Relaxed structures from a DFT study of gaseous Zr(OMe)4(CO); name: carbonyltetramethoxozirconium

They can include metastable forms and fragments. An ion may have rearranged or come apart. Learned potentials proposed many of the starting structures.

The neutral form of Zr(OMe)4(CO) (5 C, 12 H, 5 O and 1 Zr atoms, singlet), relaxed in ωB97X-D3(BJ):
23
pbc="F F F"
Zr 0.08 0.233 -0.188
C -1.8 1.576 2.182
O -1.036 1.166 1.092
H -1.35 2.462 2.667
H -2.825 1.843 1.867
H -1.874 0.774 2.941
C 0.627 2.417 -2.627
O 0.383 1.465 -1.64
H 1.71 2.618 -2.721
H 0.121 3.37 -2.388
H 0.257 2.068 -3.608
C -1.467 -2.396 -1.539
O -0.819 -1.315 -0.946
H -1.693 -3.18 -0.792
H -2.421 -2.081 -1.999
H -0.84 -2.849 -2.328
C 2.917 -0.703 1.236
O 1.827 -0.219 0.518
H 3.603 -1.268 0.578
H 3.488 0.126 1.692
H 2.591 -1.379 2.049
C -0.527 -1.863 1.826
O -0.951 -2.863 2.128

The cation of Zr(OMe)4(CO) (5 C, 12 H, 5 O and 1 Zr atoms, charge +1, doublet), relaxed in ωB97X-D3(BJ):
23
pbc="F F F"
Zr -0.255 -0.144 0.139
C -2.144 2.034 1.774
O -1.31 1.129 1.078
H -2.641 2.706 1.057
H -2.914 1.478 2.332
H -1.546 2.631 2.479
C 1.469 1.838 -1.896
O 0.262 1.339 -1.485
H 1.562 1.603 -2.982
H 2.33 1.473 -1.317
H 1.39 2.949 -1.899
C -1.672 -2.278 -1.965
O -1.042 -1.365 -1.087
H -0.941 -3.017 -2.327
H -2.487 -2.799 -1.439
H -2.094 -1.733 -2.824
C 2.854 -0.716 1.144
O 1.559 -0.412 0.667
H 3.47 -1.128 0.329
H 3.333 0.193 1.54
H 2.791 -1.463 1.951
C -0.857 -1.793 1.961
O -1.118 -2.524 2.768

The anion of Zr(OMe)4(CO) (5 C, 12 H, 5 O and 1 Zr atoms, charge -1, doublet), relaxed in ωB97X-D3(BJ):
23
pbc="F F F"
Zr 0.26 0.003 -0.418
C 1.621 1.85 -2.766
O 1.263 0.798 -1.948
H 0.903 2.694 -2.7
H 2.623 2.25 -2.501
H 1.665 1.537 -3.83
C 1.956 -0.514 2.175
O 1.821 -0.283 0.813
H 2.599 -1.399 2.37
H 2.428 0.35 2.688
H 0.977 -0.698 2.664
C -1.961 0.35 1.962
O -1.073 -0.236 1.082
H -2.637 -0.406 2.416
H -2.603 1.109 1.467
H -1.44 0.864 2.798
C -1.259 -2.687 -1.019
O -0.327 -1.699 -1.306
H -0.775 -3.682 -0.927
H -2.021 -2.769 -1.823
H -1.795 -2.485 -0.069
C -0.818 2.014 -0.523
O -1.405 3.039 -0.605

The neutral form of Zr(OMe)3(CO) (4 C, 9 H, 4 O and 1 Zr atoms, doublet), relaxed in ωB97X-D3(BJ):
18
pbc="F F F"
Zr -0.316 -0.367 -0.117
C -0.77 2.423 -1.832
O -0.426 1.337 -1.023
H 0.085 2.723 -2.463
H -1.064 3.29 -1.214
H -1.617 2.167 -2.494
C -0.908 0.192 3.097
O -0.732 -0.106 1.743
H -1.686 -0.459 3.533
H 0.03 0.032 3.657
H -1.219 1.243 3.228
C 2.668 -1.631 -0.813
O 1.368 -1.19 -0.545
H 3.277 -1.632 0.108
H 3.157 -0.977 -1.555
H 2.647 -2.659 -1.214
C -1.844 -1.827 -0.843
O -2.652 -2.558 -1.253

The cation of Zr(OMe)3(CO) (4 C, 9 H, 4 O and 1 Zr atoms, charge +1, singlet), relaxed in ωB97X-D3(BJ):
18
pbc="F F F"
Zr -0.257 -0.245 -0.103
C -0.852 2.436 -1.928
O -0.684 1.233 -1.192
H 0.048 2.63 -2.531
H -1.022 3.273 -1.235
H -1.721 2.332 -2.594
C -0.805 0.198 3.117
O -0.658 -0.064 1.729
H -1.655 -0.382 3.505
H 0.111 -0.099 3.649
H -0.994 1.27 3.274
C 2.68 -1.608 -0.728
O 1.369 -1.111 -0.501
H 3.235 -1.637 0.222
H 3.204 -0.959 -1.445
H 2.613 -2.626 -1.14
C -1.934 -1.943 -0.874
O -2.678 -2.698 -1.225

The anion of Zr(OMe)3(CO) (4 C, 9 H, 4 O and 1 Zr atoms, charge -1, triplet), relaxed in ωB97X-D3(BJ):
18
pbc="F F F"
Zr 0.02 0.026 0.014
C -0.831 2.481 -1.931
O -0.133 1.78 -0.962
H -0.167 2.794 -2.765
H -1.286 3.406 -1.516
H -1.653 1.879 -2.371
C -0.977 0.013 3.108
O -0.231 0.337 1.987
H -1.795 -0.699 2.874
H -0.348 -0.455 3.895
H -1.443 0.914 3.561
C 2.527 -1.847 -0.834
O 1.844 -0.762 -0.31
H 3.157 -2.342 -0.064
H 3.205 -1.542 -1.66
H 1.839 -2.617 -1.24
C -1.443 -1.302 -0.69
O -2.283 -2.065 -1.096
